Relaxed crystal structures

NbSbO5 (C2/c), relaxed in r2SCAN:
{"group": "C2/c", "cell": {"a": 8.438, "b": 6.194, "c": 7.24, "beta": 115.18}, "sites": [["Nb", "4e", 0, 0.4706, 0.25], ["Sb", "4a", 0, 0, 0], ["O", "4e", 0, 0.1238, 0.25], ["O", "8f", 0.0139, 0.3111, 0.9551], ["O", "8f", 0.2472, 0.4673, 0.3657]]}

Nb9O21(AsO4) (C2), relaxed in r2SCAN:
{"group": "C2", "cell": {"a": 22.256, "b": 3.829, "c": 15.737, "beta": 135}, "sites": [["Nb", "2a", 0, 0, 0], ["Nb", "4c", 0.1069, 0.9618, 0.3251], ["Nb", "4c", 0.1155, 0.9668, 0.7892], ["Nb", "4c", 0.1737, 0.4522, 0.5582], ["Nb", "4c", 0.2182, 0.9569, 0.1114], ["As", "2b", 0, 0.7094, 0.5], ["O", "2a", 0, 0.4712, 0], ["O", "4c", 0.0115, 0.9663, 0.7307], ["O", "4c", 0.0517, 0.4734, 0.4777], ["O", "4c", 0.0512, 0.9633, 0.1675], ["O", "4c", 0.074, 0.9454, 0.6257], ["O", "4c", 0.1123, 0.4642, 0.3634], ["O", "4c", 0.1163, 0.9632, 0.0651], ["O", "4c", 0.1467, 0.4548, 0.8044], ["O", "4c", 0.1577, 0.9642, 0.5109], ["O", "4c", 0.1757, 0.9472, 0.9579], ["O", "4c", 0.2178, 0.9713, 0.3935], ["O", "4c", 0.2192, 0.4524, 0.7077], ["O", "4c", 0.249, 0.9549, 0.8613]]}

UTiNb2O10 (Fddd), relaxed in r2SCAN:
{"group": "Fddd", "origin": 2, "cell": {"a": 7.239, "b": 12.479, "c": 16.902}, "sites": [["U", "8a", 0.125, 0.125, 0.125], ["Ti", "8b", 0.125, 0.125, 0.625], ["Nb", "16g", 0.125, 0.125, 0.4029], ["O", "16f", 0.125, 0.3289, 0.125], ["O", "16g", 0.125, 0.125, 0.0197], ["O", "16g", 0.125, 0.125, 0.5085], ["O", "32h", 0.0746, 0.2735, 0.8744]]}
